Relaxed surfaces of SrMg2Sb2 (P-3m1)

Miller indices refer to the conventional cell with roughly a = 4.7 Å, c = 7.8 Å. A slab's termination, or an adsorbate's site, needn't be the most stable one. Unless it was free, the lattice is the bulk crystal's, which may come from another functional.

A (10-11) slab (8 Mg, 8 Sb and 4 Sr atoms), relaxed in r2SCAN+rVV10:
20
Lattice="4.7087 0 0 2.3543 8.8177 0 0 0 28.375" pbc="T T F"
Mg 2.354 1.927 8.083
Sb 4.708 0.496 8.424
Sr 4.71 6.902 8.827
Sb 2.356 4.539 8.974
Mg 4.71 3.161 9.873
Mg 4.708 0.099 11.291
Sb 4.708 7.477 12.092
Sr 2.355 5.039 12.357
Sb 4.71 2.634 12.687
Mg 2.355 1.214 13.458
Mg 4.708 6.992 14.917
Sb 2.353 5.572 15.688
Sr 4.708 3.168 16.018
Sb 2.355 0.729 16.283
Mg 2.355 8.107 17.084
Mg 2.353 5.045 18.502
Sb 4.707 3.667 19.401
Sr 2.353 1.305 19.548
Sb 2.355 7.711 19.951
Mg 4.709 6.279 20.292

A (0001) slab (4 Mg, 4 Sb and 2 Sr atoms), relaxed in r2SCAN+rVV10:
10
Lattice="4.7087 0 0 -2.3543 4.0778 0 0 0 29.0402" pbc="T T F"
Mg 2.354 1.359 7.927
Sb 0 2.719 8.508
Sr 0 0 10.616
Sb 2.354 1.359 12.622
Mg 0 2.719 13.521
Mg 2.354 1.359 15.519
Sb 0 2.719 16.418
Sr 0 0 18.424
Sb 2.354 1.359 20.532
Mg 0 2.719 21.113

A (20-21) slab (24 Mg, 24 Sb and 12 Sr atoms), relaxed in r2SCAN+rVV10:
60
Lattice="9.4173 0 0 2.3543 16.1593 0 0 0 27.2376" pbc="T T F"
Sr 2.352 15.762 7.886
Mg 4.682 11.103 8.195
Mg 9.434 11.107 8.172
Sb 4.702 13.824 8.486
Sb 9.407 13.83 8.46
Sb 2.346 9.741 8.827
Sb 7.063 9.8 8.807
Mg 7.065 12.762 9.593
Sr 4.716 7.557 9.722
Mg 2.339 12.657 9.664
Sr 9.402 7.575 9.753
Mg 2.403 2.588 10.145
Mg 7.013 2.581 10.166
Sb 2.355 5.315 10.403
Sb 7.054 5.307 10.414
Sb 9.423 1.276 10.708
Sb 4.704 1.253 10.796
Mg 4.701 4.163 11.622
Mg 9.42 4.205 11.566
Sr 4.73 15.061 11.616
Sr 9.389 15.061 11.604
Mg 2.355 10.043 11.705
Mg 7.06 10.059 11.676
Sb 2.347 12.822 12.543
Sb 7.061 12.822 12.506
Sb 4.716 8.811 12.77
Sb 9.411 8.842 12.822
Mg 4.71 1.48 13.648
Sr 2.36 6.538 13.615
Sr 7.057 6.534 13.623
Mg 4.708 11.592 13.589
Mg 9.413 11.621 13.585
Mg 9.422 1.452 13.653
Sb 9.423 4.23 14.416
Sb 4.701 4.261 14.468
Sb 7.071 0.25 14.694
Sb 2.356 0.25 14.732
Mg 7.062 3.029 15.532
Mg 2.358 3.013 15.562
Mg 4.716 8.909 15.615
Sr 2.382 14.171 15.634
Sr 7.041 14.171 15.622
Mg 9.414 8.867 15.671
Sb 4.713 11.819 16.442
Sb 9.412 11.796 16.529
Sb 2.363 7.765 16.824
Sb 7.063 7.758 16.835
Mg 2.404 10.491 17.072
Mg 7.015 10.484 17.092
Sr 4.701 5.515 17.516
Sr 9.433 5.498 17.484
Mg 2.353 0.31 17.645
Mg 7.078 0.415 17.574
Sb 2.355 3.272 18.431
Sb 7.071 3.332 18.41
Sb 2.365 15.401 18.778
Sb 7.069 15.407 18.752
Mg 4.735 1.969 19.042
Mg 9.401 1.965 19.066
Sr 9.42 13.47 19.352

A (10-12) slab (12 Mg, 12 Sb and 6 Sr atoms), relaxed in r2SCAN+rVV10:
30
Lattice="4.7087 0 0 0 11.2977 0 0 0 30.5305" pbc="T T F"
Sb 2.354 3.054 7.676
Mg 0 1.707 8.132
Sr 0 5.299 8.208
Sb 2.354 7.742 8.647
Mg 0 9.159 8.748
Sb 0 0.054 10.474
Mg 2.354 9.763 10.84
Sr 2.354 2.503 11.004
Mg 2.354 6.448 11.24
Sb 0 4.862 11.558
Sb 2.354 8.449 13.363
Mg 0 6.844 13.652
Sr 0 10.822 13.852
Mg 0 3.509 14.074
Sb 2.354 1.896 14.344
Sb 0 5.503 16.187
Mg 2.354 3.891 16.456
Sr 2.354 7.875 16.678
Mg 2.354 0.556 16.879
Sb 0 10.248 17.168
Sb 2.354 2.538 18.972
Mg 0 0.951 19.29
Sr 0 4.897 19.527
Mg 0 8.934 19.691
Sb 2.354 7.346 20.056
Mg 2.354 9.538 21.782
Sb 0 10.955 21.884
Sr 2.354 2.101 22.323
Mg 2.354 5.692 22.399
Sb 0 4.345 22.855
